Relaxed structures from a DFT study of interstitial P in Ta2O5 (C2/c)

They can include metastable forms and reference structures, such as a clean host or a free molecule. Learned potentials proposed many of the starting structures, and made any amorphous part.

A periodic cell (O50PTa20, charge -3), relaxed in r2SCAN:
71
Lattice="6.4114 -7.3006 0.0282 -7.7548 -2.4335 5.341 -5.068 -7.3006 -5.3974" pbc="T T T"
Ta -0.72 -13.449 -4.163
O -5.362 -6.871 -4.055
Ta -3.562 -10.968 -3.976
Ta -3.572 -6.173 -3.955
O -1.783 -14.97 -3.39
O -1.747 -10.114 -3.405
O -4.287 -9.487 -2.855
O 2.15 -11.996 -2.738
O -0.754 -12.461 -2.591
O -7.145 -9.977 -2.625
O -1.031 -7.573 -2.602
O -6.061 -12.484 -2.156
O -3.301 -11.833 -2.025
O 3.185 -9.453 -2.013
O -3.357 -6.959 -1.978
Ta -1.421 -10.974 -1.458
Ta -7.862 -8.475 -1.482
Ta -1.405 -6.157 -1.474
O -6.074 -7.799 -1.387
O 0.371 -5.435 -1.417
O 0.357 -10.313 -1.29
Ta -4.306 -8.531 -1.268
Ta 2.184 -6.034 -1.26
Ta -4.521 -13.246 -1.229
Ta 2.158 -10.984 -1.195
O -8.905 -11.799 -0.815
O -2.428 -14.281 -0.702
O -2.436 -9.425 -0.703
O 3.934 -7.069 -0.669
O -2.444 -4.555 -0.673
O -4.965 -9.974 -0.15
O 1.447 -7.563 -0.151
O 1.498 -2.694 -0.161
O -4.918 -14.914 -0.144
O -4.96 -5.179 -0.138
O -7.945 -14.564 -0.043
O -1.345 -11.938 0.104
O -7.817 -9.498 0.066
O -1.422 -7.065 0.144
O -1.435 -2.201 0.12
P -6.489 -12.709 0.546
O -3.793 -12.482 0.594
O -10.343 -10.112 0.601
O -3.926 -7.658 0.675
O 2.455 -5.243 0.712
O -3.931 -2.775 0.681
Ta -8.365 -11.071 1.117
O -0.237 -4.326 1.075
Ta -8.521 -6.126 1.171
Ta -2.106 -8.567 1.256
O -6.734 -6.852 1.293
Ta -2.039 -3.735 1.269
Ta -5.015 -10.985 1.44
O -0.317 -9.245 1.356
Ta 1.446 -8.484 1.447
Ta -4.973 -6.136 1.438
O -3.047 -10.151 1.963
O -9.546 -7.639 1.953
O -3.173 -5.209 1.952
O -6.805 -11.019 2.207
O -5.357 -9.243 2.465
O -5.678 -4.597 2.492
O 0.776 -7.079 2.644
O -2.117 -7.585 2.816
O -8.475 -5.188 2.773
O -4.597 -2.11 3.339
O -4.605 -6.868 3.388
Ta -2.772 -11 3.908
Ta -2.679 -5.977 3.898
O -1.019 -10.223 4.019
Ta -5.65 -3.624 4.066

A periodic cell (O50PTa20, charge -1), relaxed in r2SCAN:
71
Lattice="6.4114 -7.3006 0.0282 -7.7548 -2.4335 5.341 -5.068 -7.3006 -5.3974" pbc="T T T"
Ta -0.759 -13.324 -4.116
O -5.418 -6.813 -4.085
Ta -3.653 -6.107 -4.016
Ta -3.65 -10.986 -3.948
O -1.72 -14.925 -3.372
O -1.818 -10.046 -3.391
O 2.158 -11.926 -2.857
O -4.381 -9.455 -2.903
O -7.189 -10.01 -2.595
O -0.785 -7.591 -2.568
O -0.768 -12.396 -2.538
O -3.286 -11.75 -2.002
O 3.12 -9.387 -1.987
O -3.318 -6.96 -2.048
O 0.44 -10.174 -1.648
Ta -1.404 -10.796 -1.46
Ta -7.865 -8.514 -1.45
O -6.066 -12.67 -1.421
O -6.128 -7.741 -1.377
Ta -1.459 -6.103 -1.441
Ta -4.265 -13.318 -1.28
Ta 2.12 -10.924 -1.297
Ta -4.361 -8.479 -1.343
Ta 2.095 -6.067 -1.282
O 0.311 -5.371 -1.34
O -2.583 -9.317 -0.818
O -2.483 -14.295 -0.679
O -8.847 -11.837 -0.729
O 3.957 -6.941 -0.665
O -2.445 -4.537 -0.717
O -4.979 -14.874 -0.21
O -5.006 -10.002 -0.193
O 1.494 -7.584 -0.175
O -4.987 -5.129 -0.177
O 1.444 -2.715 -0.121
O -7.844 -14.302 0.107
O -1.577 -12.032 0.06
O -7.837 -9.458 0.124
O -1.492 -7.067 0.104
O -1.436 -2.163 0.124
O -10.361 -10.085 0.622
O -4.011 -7.677 0.639
O -3.921 -2.786 0.632
O -3.993 -12.529 0.697
O 2.454 -5.21 0.696
P -0.719 -10.611 0.893
Ta -8.511 -10.993 1.194
Ta -2.161 -8.631 1.169
Ta -2.12 -3.671 1.223
O -6.758 -11.703 1.253
O -6.76 -6.789 1.323
Ta -8.572 -6.175 1.257
O -0.345 -4.396 1.319
Ta -4.999 -10.955 1.385
Ta 1.595 -8.462 1.439
Ta -4.962 -6.133 1.377
O -0.238 -8.802 1.522
O -9.547 -7.709 1.937
O -3.116 -5.236 1.955
O -3.302 -10.063 2.055
O -5.751 -9.475 2.506
O 0.934 -6.901 2.537
O -5.56 -4.687 2.601
O -2.175 -7.632 2.818
O -8.587 -5.166 2.799
O -4.638 -6.984 3.336
O -4.607 -2.094 3.344
Ta -2.795 -10.912 3.929
Ta -2.742 -6.134 3.86
O -0.989 -10.271 3.99
Ta -5.605 -3.662 4.12

A periodic cell (O50PTa20, charge +1), relaxed in r2SCAN:
71
Lattice="6.4114 -7.3006 0.0282 -7.7548 -2.4335 5.341 -5.068 -7.3006 -5.3974" pbc="T T T"
Ta -0.823 -13.481 -4.107
Ta -3.607 -10.932 -3.961
O -5.429 -6.868 -4.043
Ta -3.657 -6.2 -3.817
O -1.779 -14.929 -3.351
O -1.779 -10.067 -3.368
O -4.306 -9.457 -2.857
O -0.742 -12.394 -2.62
O -7.175 -9.973 -2.556
O -0.756 -7.525 -2.545
O 2.106 -12.087 -2.45
O -3.288 -11.819 -2.028
O 3.132 -9.382 -1.99
O -3.26 -7.011 -1.97
O -6.153 -12.578 -1.666
Ta -1.422 -10.932 -1.432
Ta -7.856 -8.494 -1.421
Ta -1.439 -6.026 -1.406
Ta -4.328 -13.321 -1.297
O 0.319 -10.184 -1.323
O -6.081 -7.779 -1.345
O 0.341 -5.338 -1.318
Ta -4.326 -8.54 -1.249
Ta 2.105 -6.06 -1.228
Ta 2.099 -10.887 -1.116
O -2.51 -14.249 -0.708
O -8.852 -11.828 -0.722
O -2.471 -9.408 -0.688
O 3.983 -6.911 -0.675
O -2.428 -4.489 -0.635
O -4.959 -15.125 -0.375
O -4.989 -10.033 -0.164
O 1.476 -7.548 -0.113
O -5.066 -5.068 -0.051
O 1.445 -2.687 -0.136
O -7.553 -14.303 0.005
O -1.424 -11.93 0.117
O -7.846 -9.455 0.136
O -1.438 -7.023 0.138
O -1.43 -2.106 0.151
P -6.01 -14.049 0.45
O -10.346 -10.125 0.643
O -3.913 -12.471 0.669
O -3.977 -7.646 0.664
O 2.57 -5.155 0.66
O -3.931 -2.736 0.732
Ta -8.542 -10.943 1.25
Ta -2.126 -8.528 1.226
Ta -8.575 -6.09 1.218
Ta -2.047 -3.59 1.238
O -6.742 -11.686 1.327
O -0.352 -9.259 1.333
O -6.821 -6.875 1.305
O -0.299 -4.357 1.3
Ta -5.083 -6.149 1.401
Ta -4.982 -10.933 1.456
Ta 1.386 -8.525 1.472
O -3.166 -5.173 1.897
O -3.138 -10.071 1.996
O -9.62 -7.629 1.964
O -5.654 -9.435 2.521
O 0.766 -6.996 2.515
O -5.649 -4.639 2.572
O -2.137 -7.566 2.787
O -8.524 -5.136 2.796
O -4.622 -6.949 3.344
O -4.619 -2.077 3.345
Ta -2.85 -5.913 3.657
Ta -2.781 -10.92 3.904
O -1.015 -10.221 3.999
Ta -5.656 -3.61 4.102

A periodic cell (O50PTa20, charge +3), relaxed in r2SCAN:
71
Lattice="6.4114 -7.3006 0.0282 -7.7548 -2.4335 5.341 -5.068 -7.3006 -5.3974" pbc="T T T"
Ta -0.849 -13.307 -4.185
O -5.674 -7.058 -4.144
Ta -3.609 -10.996 -3.899
Ta -3.992 -7.781 -3.854
O -1.841 -14.869 -3.383
O -1.801 -9.961 -3.352
O 2.137 -11.718 -2.926
O -4.371 -9.383 -2.739
O -0.742 -7.495 -2.652
O -0.792 -12.364 -2.596
O -7.16 -9.908 -2.648
O -3.294 -7.202 -2.052
O -3.288 -11.73 -2.034
O 3.167 -9.364 -1.963
Ta -1.378 -10.841 -1.471
Ta -7.82 -8.421 -1.486
O -6.071 -12.6 -1.406
Ta -1.444 -6.107 -1.45
O 0.285 -5.339 -1.383
Ta -4.293 -13.291 -1.287
O 0.384 -10.164 -1.344
O -6.045 -7.735 -1.319
Ta 2.085 -6.045 -1.35
Ta 2.138 -10.902 -1.158
Ta -4.373 -8.571 -0.932
O -2.447 -14.216 -0.699
O -8.911 -11.854 -0.748
O 3.9 -6.912 -0.712
O -2.476 -4.551 -0.726
O -2.458 -9.413 -0.617
O 1.419 -7.502 -0.169
O -4.969 -5.14 -0.203
O -5.028 -10.124 -0.142
O -4.98 -14.649 -0.023
O -7.726 -9.493 0.021
O -7.821 -14.311 0.096
O -1.346 -11.851 0.102
O -1.438 -7.057 0.113
O -1.433 -2.173 0.093
O 1.317 -2.249 0.239
O -10.136 -9.981 0.476
O 2.415 -5.102 0.618
O -3.943 -2.739 0.624
O -3.867 -12.438 0.652
O -3.942 -7.638 0.733
Ta -8.384 -10.947 1.148
Ta -8.431 -5.963 1.171
Ta -2.094 -3.641 1.237
O -6.686 -11.761 1.333
Ta -2.018 -8.563 1.284
O -6.728 -6.818 1.317
O -0.304 -4.331 1.335
O -0.274 -9.26 1.384
Ta 1.472 -8.435 1.405
P -11.207 -7.775 1.422
Ta -4.977 -6.053 1.424
Ta -4.934 -11.038 1.516
O -9.679 -7.512 1.918
O -3.114 -10.044 2.016
O -3.136 -5.175 1.979
O -5.679 -9.45 2.447
O -5.686 -4.598 2.508
O 0.746 -6.997 2.569
O -2.073 -7.549 2.826
O -8.475 -5.046 2.768
O -4.627 -6.933 3.326
O -4.583 -2.054 3.301
Ta -2.733 -10.862 3.944
Ta -2.746 -6.063 3.892
Ta -5.541 -3.546 4.006
O -0.942 -10.152 4.106

A periodic cell (O50PTa20, charge +5), relaxed in r2SCAN:
71
Lattice="6.4114 -7.3006 0.0282 -7.7548 -2.4335 5.341 -5.068 -7.3006 -5.3974" pbc="T T T"
Ta -0.789 -13.43 -4.057
Ta -3.616 -10.904 -3.998
O -5.395 -6.811 -4.019
Ta -3.575 -6.341 -3.885
O -1.772 -10.086 -3.36
O -1.782 -14.932 -3.348
O 1.94 -11.65 -3.132
O -4.265 -9.407 -2.896
O -7.179 -10.021 -2.597
O -0.8 -7.572 -2.597
O -0.794 -12.443 -2.5
O -3.313 -11.818 -2.069
O 3.113 -9.346 -1.961
O -3.343 -6.878 -2.01
Ta -7.817 -8.576 -1.472
Ta -1.397 -6.037 -1.459
Ta -4.142 -13.388 -1.41
Ta -1.438 -10.917 -1.424
O 0.343 -10.25 -1.292
Ta -4.316 -8.537 -1.263
O -6.086 -7.807 -1.341
O 0.351 -5.321 -1.319
Ta 2.136 -10.884 -1.238
Ta 2.095 -6.082 -1.163
O -6.07 -12.829 -0.986
O -2.577 -14.318 -0.681
O -8.861 -11.863 -0.727
O -2.457 -9.353 -0.703
O 4.022 -6.877 -0.66
O -2.463 -4.505 -0.735
O -4.957 -5.179 -0.278
O -4.969 -10.029 -0.187
O 1.443 -2.723 -0.208
O 1.485 -7.563 -0.106
O -5.16 -14.741 0.027
O -1.727 -11.923 0.127
O -7.802 -9.545 0.116
O -1.421 -6.989 0.136
O -1.407 -2.137 0.162
O -7.533 -14.106 0.332
O -10.333 -10.131 0.594
O -3.96 -2.811 0.602
P -6.042 -13.433 0.69
O -4.39 -12.633 0.739
O -3.947 -7.648 0.673
O 2.574 -5.148 0.667
Ta -8.491 -11.015 1.202
Ta -2.049 -8.468 1.194
Ta -2.038 -3.658 1.2
O -6.659 -11.941 1.27
O -0.326 -9.284 1.292
O -6.79 -6.819 1.28
Ta -8.541 -6.136 1.255
Ta -5.02 -6.119 1.296
Ta 1.438 -8.613 1.439
O -0.304 -4.394 1.377
Ta -4.868 -10.747 1.505
O -3.125 -10.063 1.979
O -9.622 -7.657 1.973
O -3.06 -5.23 2.018
O -5.601 -4.619 2.422
O -5.778 -9.442 2.525
O 0.697 -7.06 2.494
O -2.068 -7.598 2.848
O -8.584 -5.12 2.78
O -4.618 -2.103 3.32
O -4.601 -6.97 3.361
Ta -2.905 -6.099 3.76
Ta -2.729 -10.894 3.968
O -0.961 -10.222 4.017
Ta -5.623 -3.691 4.007

A periodic cell (O50PTa20, charge -2, atomic moments summing to 0.8 μB), relaxed in r2SCAN:
71
Lattice="6.4114 -7.3006 0.0282 -7.7548 -2.4335 5.341 -5.068 -7.3006 -5.3974" pbc="T T T"
Ta -0.761 -13.322 -4.123
O -5.421 -6.814 -4.083
Ta -3.653 -6.112 -4.008
Ta -3.649 -10.983 -3.948
O -1.715 -14.927 -3.37
O -1.818 -10.048 -3.389
O 2.155 -11.931 -2.854
O -4.379 -9.458 -2.904
O -7.188 -10.01 -2.594
O -0.78 -7.59 -2.569
O -0.772 -12.397 -2.541
O -3.285 -11.752 -1.997
O 3.118 -9.389 -1.994
O -3.323 -6.963 -2.045
O 0.438 -10.189 -1.648
Ta -1.408 -10.798 -1.454
Ta -1.457 -6.095 -1.455
O -6.063 -12.666 -1.42
Ta -7.863 -8.514 -1.449
O -6.129 -7.734 -1.377
Ta -4.265 -13.32 -1.27
Ta 2.121 -10.928 -1.29
Ta -4.366 -8.48 -1.335
Ta 2.093 -6.065 -1.28
O 0.318 -5.365 -1.328
O -2.588 -9.318 -0.823
O -2.49 -14.296 -0.683
O -8.845 -11.839 -0.727
O 3.964 -6.936 -0.662
O -2.451 -4.538 -0.718
O -4.982 -14.877 -0.206
O -5.016 -10.005 -0.193
O 1.506 -7.58 -0.171
O -4.992 -5.125 -0.176
O 1.444 -2.716 -0.124
O -7.838 -14.298 0.107
O -1.567 -12.034 0.064
O -7.836 -9.462 0.126
O -1.501 -7.07 0.09
O -1.438 -2.166 0.117
O -10.356 -10.086 0.627
O -4.016 -7.689 0.633
O -3.923 -2.786 0.632
O -3.999 -12.527 0.692
O 2.46 -5.209 0.698
P -0.714 -10.597 0.896
Ta -8.513 -10.995 1.191
Ta -2.163 -8.625 1.159
Ta -2.114 -3.663 1.214
O -6.763 -11.71 1.256
O -6.757 -6.788 1.327
Ta -8.563 -6.181 1.251
O -0.341 -4.396 1.32
Ta -5.003 -10.954 1.392
Ta 1.593 -8.467 1.445
Ta -4.952 -6.132 1.383
O -0.241 -8.788 1.516
O -9.561 -7.711 1.932
O -3.111 -5.233 1.95
O -3.318 -10.057 2.054
O -5.764 -9.476 2.502
O 0.936 -6.902 2.543
O -5.566 -4.691 2.603
O -2.172 -7.63 2.819
O -8.584 -5.162 2.799
O -4.626 -6.981 3.342
O -4.601 -2.095 3.343
Ta -2.793 -10.912 3.911
Ta -2.74 -6.135 3.853
O -0.985 -10.272 3.996
Ta -5.604 -3.662 4.12

A periodic cell (O50PTa20, atomic moments summing to 0.7 μB), relaxed in r2SCAN:
71
Lattice="6.4114 -7.3006 0.0282 -7.7548 -2.4335 5.341 -5.068 -7.3006 -5.3974" pbc="T T T"
Ta -0.762 -13.318 -4.127
O -5.426 -6.82 -4.083
Ta -3.667 -10.988 -3.966
Ta -3.667 -6.115 -4.004
O -1.725 -14.917 -3.369
O -1.821 -10.052 -3.393
O -4.383 -9.457 -2.907
O 2.131 -11.916 -2.848
O -0.782 -12.371 -2.564
O -7.185 -10.004 -2.591
O -0.786 -7.592 -2.559
O -3.297 -11.754 -2.004
O 3.123 -9.389 -1.995
O -3.321 -6.952 -2.046
Ta -1.474 -10.794 -1.493
O 0.381 -10.197 -1.498
O -6.07 -12.661 -1.411
Ta -7.865 -8.519 -1.445
Ta -4.375 -8.471 -1.355
O -6.136 -7.728 -1.374
Ta -1.454 -6.093 -1.448
O 0.314 -5.368 -1.357
Ta -4.282 -13.332 -1.276
Ta 2.124 -10.928 -1.287
Ta 2.101 -6.062 -1.284
O -2.588 -9.3 -0.826
O -2.487 -14.293 -0.684
O -8.842 -11.836 -0.722
O 3.958 -6.946 -0.679
O -2.462 -4.535 -0.718
O -4.986 -14.867 -0.194
O -5.005 -9.994 -0.194
O 1.48 -7.574 -0.172
O -4.992 -5.117 -0.155
O 1.437 -2.71 -0.127
O -1.495 -12.052 0.032
O -7.835 -14.308 0.094
O -7.834 -9.458 0.134
O -1.465 -7.056 0.108
O -1.439 -2.173 0.115
O -10.364 -10.082 0.629
O -3.986 -7.665 0.636
O -3.938 -2.772 0.649
O -3.954 -12.516 0.676
O 2.451 -5.208 0.686
P -0.712 -10.693 0.922
Ta -2.159 -8.585 1.148
Ta -8.505 -10.985 1.197
Ta -8.572 -6.209 1.249
Ta -2.125 -3.67 1.231
O -6.752 -11.705 1.293
O -6.758 -6.803 1.325
O -0.356 -4.404 1.311
Ta -4.989 -10.955 1.376
Ta 1.605 -8.437 1.444
Ta -4.962 -6.133 1.39
O -0.233 -8.904 1.52
O -9.558 -7.709 1.947
O -3.231 -10.074 2.006
O -3.119 -5.23 1.957
O -5.7 -9.472 2.5
O 0.9 -6.909 2.532
O -5.554 -4.687 2.611
O -2.165 -7.614 2.784
O -8.567 -5.155 2.762
O -4.626 -6.982 3.337
O -4.607 -2.089 3.347
Ta -2.796 -10.92 3.929
Ta -2.749 -6.114 3.865
O -0.991 -10.272 3.975
Ta -5.605 -3.651 4.128

A periodic cell (O50PTa20, charge +4, atomic moments summing to 0.8 μB), relaxed in r2SCAN:
71
Lattice="6.4114 -7.3006 0.0282 -7.7548 -2.4335 5.341 -5.068 -7.3006 -5.3974" pbc="T T T"
Ta -0.788 -13.419 -4.08
Ta -3.613 -10.904 -4.001
O -5.397 -6.818 -4.028
Ta -3.579 -6.338 -3.874
O -1.77 -14.929 -3.353
O -1.773 -10.092 -3.367
O 1.954 -11.663 -3.111
O -4.267 -9.422 -2.891
O -7.191 -10.04 -2.584
O -0.8 -7.581 -2.596
O -0.797 -12.44 -2.514
O -3.306 -11.815 -2.06
O 3.118 -9.351 -1.955
O -3.341 -6.892 -2.013
Ta -7.825 -8.585 -1.48
Ta -1.397 -6.038 -1.464
Ta -4.132 -13.38 -1.39
Ta -1.432 -10.92 -1.424
O -6.09 -7.822 -1.351
O 0.34 -10.238 -1.3
Ta -4.324 -8.552 -1.253
O 0.346 -5.319 -1.326
Ta 2.131 -10.888 -1.212
Ta 2.115 -6.03 -1.211
O -6.031 -12.813 -0.948
O -2.567 -14.313 -0.671
O -8.875 -11.831 -0.741
O -2.453 -9.362 -0.714
O 4.022 -6.88 -0.665
O -2.461 -4.514 -0.736
O -4.975 -5.187 -0.29
O -4.963 -10.049 -0.191
O 1.439 -2.717 -0.201
O 1.496 -7.537 -0.109
O -5.145 -14.734 0.046
O -1.705 -11.923 0.129
O -7.801 -9.538 0.118
O -1.43 -6.995 0.124
O -1.437 -2.17 0.17
O -7.512 -14.101 0.346
O -10.333 -10.128 0.606
O -3.974 -2.805 0.601
P -6.02 -13.443 0.704
O -3.954 -7.668 0.65
O 2.574 -5.147 0.659
O -4.364 -12.633 0.763
Ta -8.489 -11.014 1.197
Ta -2.055 -8.471 1.2
Ta -2.05 -3.711 1.227
O -6.651 -11.943 1.281
O -0.325 -9.264 1.289
O -6.789 -6.815 1.289
Ta -8.526 -6.137 1.264
Ta -4.981 -6.11 1.315
Ta 1.439 -8.576 1.415
O -0.301 -4.411 1.386
Ta -4.864 -10.76 1.514
O -3.181 -5.219 1.912
O -3.121 -10.063 1.986
O -9.609 -7.666 1.974
O -5.664 -4.609 2.421
O -5.784 -9.457 2.518
O 0.713 -7.052 2.508
O -2.065 -7.563 2.818
O -8.569 -5.12 2.791
O -4.636 -6.978 3.313
O -4.624 -2.098 3.316
Ta -2.854 -6.06 3.794
Ta -2.743 -10.917 3.989
O -0.977 -10.222 4.037
Ta -5.631 -3.681 3.994

A periodic cell (O50PTa20, charge +5), relaxed in r2SCAN:
71
Lattice="6.4114 -7.3006 0.0282 -7.7548 -2.4335 5.341 -5.068 -7.3006 -5.3974" pbc="T T T"
Ta -0.776 -13.302 -4.017
O -5.447 -6.805 -4.042
Ta -3.684 -6.133 -3.969
Ta -3.473 -10.953 -3.686
O -1.793 -10.038 -3.363
O -1.776 -14.889 -3.343
O -4.338 -9.432 -2.854
O 2.122 -11.893 -2.832
O -7.102 -9.955 -2.573
O -0.659 -7.503 -2.544
O -0.792 -12.374 -2.433
O -3.324 -11.793 -1.981
O 3.24 -9.369 -1.995
O -3.283 -6.956 -2.003
Ta -7.804 -8.432 -1.477
Ta -1.577 -6.179 -1.484
O -6.09 -12.618 -1.392
Ta -1.327 -10.876 -1.276
Ta 2.176 -10.928 -1.281
O 0.41 -10.167 -1.261
O -6.054 -7.734 -1.314
O 0.246 -5.008 -1.271
Ta -4.375 -13.384 -1.192
Ta -4.332 -8.548 -1.2
Ta 2.11 -6.001 -1.223
O -8.945 -11.825 -0.695
O -2.436 -9.358 -0.676
O -2.38 -4.492 -0.718
P -0.129 -3.463 -0.706
O -2.418 -14.215 -0.609
O 3.931 -6.884 -0.617
O 1.271 -2.842 -0.331
O -4.991 -14.905 -0.184
O -4.967 -10.022 -0.138
O 1.385 -7.447 -0.141
O -4.876 -5.086 -0.145
O -1.205 -2.329 -0.083
O -7.867 -9.454 0.078
O -7.844 -14.279 0.184
O -1.408 -6.968 0.174
O -1.426 -11.834 0.294
O -10.407 -10.12 0.65
O -3.94 -12.518 0.718
O -3.935 -7.638 0.681
O 2.46 -5.151 0.722
O -3.825 -2.672 0.667
O -0.279 -4.164 0.9
Ta -8.503 -10.899 1.188
Ta -2.073 -8.451 1.249
Ta -8.522 -6.155 1.188
O -6.757 -11.677 1.325
O -0.308 -9.188 1.35
O -6.75 -6.803 1.325
Ta -2.262 -3.642 1.317
Ta -5.005 -10.992 1.446
Ta 1.425 -8.415 1.443
Ta -4.978 -6.084 1.402
O -3.042 -10.131 1.995
O -9.546 -7.633 1.966
O -3.097 -5.195 2.021
O -5.595 -4.556 2.502
O -5.589 -9.439 2.58
O 0.789 -6.969 2.575
O -2.141 -7.586 2.879
O -8.291 -5.364 3.147
O -4.597 -2.039 3.323
O -4.629 -6.916 3.37
Ta -2.819 -10.667 3.846
O -0.998 -10.215 4.023
Ta -2.797 -6.079 3.984
Ta -5.565 -3.536 4.034

A periodic cell (O50PTa20, charge -1), relaxed in r2SCAN:
71
Lattice="6.4114 -7.3006 0.0282 -7.7548 -2.4335 5.341 -5.068 -7.3006 -5.3974" pbc="T T T"
Ta -0.752 -13.432 -4.081
O -5.385 -6.86 -4.076
Ta -3.636 -6.107 -4.025
Ta -3.555 -11.044 -3.875
O -1.799 -14.972 -3.375
O -1.729 -10.104 -3.345
O 2.083 -11.916 -2.859
O -4.26 -9.516 -2.796
O -0.786 -7.565 -2.568
O -0.719 -12.445 -2.522
O -7.219 -10.028 -2.535
O 3.111 -9.412 -2.003
O -3.322 -6.958 -2.044
O -3.144 -11.788 -1.904
Ta -1.468 -6.072 -1.486
Ta -1.388 -10.921 -1.379
Ta -7.915 -8.498 -1.438
O -6.111 -7.819 -1.395
Ta -4.363 -13.228 -1.263
Ta 2.123 -10.978 -1.291
O 0.384 -10.199 -1.31
Ta -4.327 -8.485 -1.285
O 0.313 -5.399 -1.296
Ta 2.12 -6.077 -1.206
O -6.184 -12.601 -1.068
O -2.466 -14.235 -0.683
O -8.855 -11.836 -0.697
O -2.469 -9.417 -0.683
O 3.961 -6.94 -0.697
O -2.48 -4.526 -0.706
O -4.975 -14.847 -0.186
O -5.001 -9.995 -0.155
O -4.972 -5.175 -0.173
O 1.479 -7.605 -0.111
O 1.531 -2.774 -0.129
O -1.551 -7.106 0.036
O -7.801 -14.393 0.125
O -7.864 -9.461 0.132
O -1.382 -11.889 0.194
O -1.625 -2.066 0.159
O -10.373 -10.097 0.639
O -3.945 -12.468 0.672
O -3.995 -7.675 0.677
O 2.617 -5.224 0.659
O -4.026 -2.834 0.68
O -0.408 -3.927 1.119
Ta -8.53 -10.993 1.217
Ta -2.159 -8.552 1.245
Ta -8.531 -6.096 1.216
O -0.377 -9.25 1.322
O -6.773 -6.837 1.329
Ta -2.267 -3.632 1.276
O -6.762 -11.672 1.385
Ta -5 -10.946 1.418
Ta -4.996 -6.11 1.422
Ta 1.412 -8.592 1.457
P -0.018 -5.634 1.748
O -9.563 -7.648 1.948
O -3.156 -10.079 1.995
O -3.204 -5.227 2.025
O -5.647 -9.457 2.543
O -5.697 -4.623 2.517
O 0.808 -7.205 2.675
O -2.087 -7.536 2.794
O -8.552 -5.158 2.807
O -4.641 -6.972 3.36
O -4.621 -2.16 3.369
Ta -2.816 -10.94 3.943
Ta -2.797 -6.091 3.987
O -1.024 -10.256 4.052
Ta -5.689 -3.717 4.13

A periodic cell (O50PTa20, charge +4, atomic moments summing to 0.8 μB), relaxed in r2SCAN:
71
Lattice="6.4114 -7.3006 0.0282 -7.7548 -2.4335 5.341 -5.068 -7.3006 -5.3974" pbc="T T T"
Ta -0.766 -13.319 -4.024
O -5.434 -6.806 -4.048
Ta -3.668 -6.121 -3.969
Ta -3.48 -10.959 -3.706
O -1.788 -10.032 -3.353
O -1.774 -14.891 -3.34
O -4.343 -9.438 -2.857
O 2.119 -11.896 -2.826
O -7.128 -9.95 -2.56
O -0.766 -12.374 -2.452
O -0.664 -7.523 -2.539
O -3.277 -11.792 -1.959
O 3.24 -9.367 -1.997
O -3.278 -6.957 -2.002
Ta -7.812 -8.417 -1.454
Ta -1.552 -6.181 -1.489
O -6.091 -12.617 -1.401
Ta -1.341 -10.882 -1.296
Ta 2.177 -10.934 -1.27
O 0.412 -10.177 -1.259
O -6.054 -7.732 -1.314
O 0.251 -5.02 -1.267
Ta -4.357 -13.364 -1.206
Ta -4.326 -8.54 -1.215
Ta 2.109 -6.012 -1.218
O -8.946 -11.829 -0.697
O -2.439 -9.354 -0.676
O -2.358 -4.473 -0.72
P -0.157 -3.469 -0.695
O -2.432 -14.205 -0.624
O 3.932 -6.884 -0.626
O 1.255 -2.849 -0.323
O -4.98 -14.882 -0.175
O -4.973 -10.016 -0.146
O 1.383 -7.459 -0.141
O -4.87 -5.089 -0.141
O -1.209 -2.304 -0.06
O -7.865 -9.45 0.091
O -7.843 -14.286 0.177
O -1.418 -6.964 0.177
O -1.424 -11.839 0.278
O -10.406 -10.122 0.646
O -3.945 -12.503 0.714
O -3.938 -7.637 0.68
O 2.465 -5.16 0.722
O -3.825 -2.675 0.668
O -0.3 -4.175 0.922
Ta -8.501 -10.917 1.192
Ta -2.076 -8.456 1.241
Ta -8.52 -6.137 1.205
O -6.754 -11.689 1.321
O -0.306 -9.189 1.349
O -6.749 -6.799 1.328
Ta -2.257 -3.641 1.33
Ta -5.005 -10.982 1.439
Ta 1.427 -8.423 1.447
Ta -4.976 -6.094 1.409
O -3.058 -10.115 1.985
O -9.552 -7.638 1.964
O -3.097 -5.198 2.019
O -5.595 -4.553 2.506
O -5.596 -9.434 2.568
O 0.789 -6.971 2.571
O -2.144 -7.59 2.875
O -8.307 -5.352 3.147
O -4.607 -2.034 3.333
O -4.637 -6.909 3.366
Ta -2.82 -10.683 3.838
O -0.998 -10.214 4.013
Ta -2.794 -6.087 3.98
Ta -5.568 -3.538 4.04
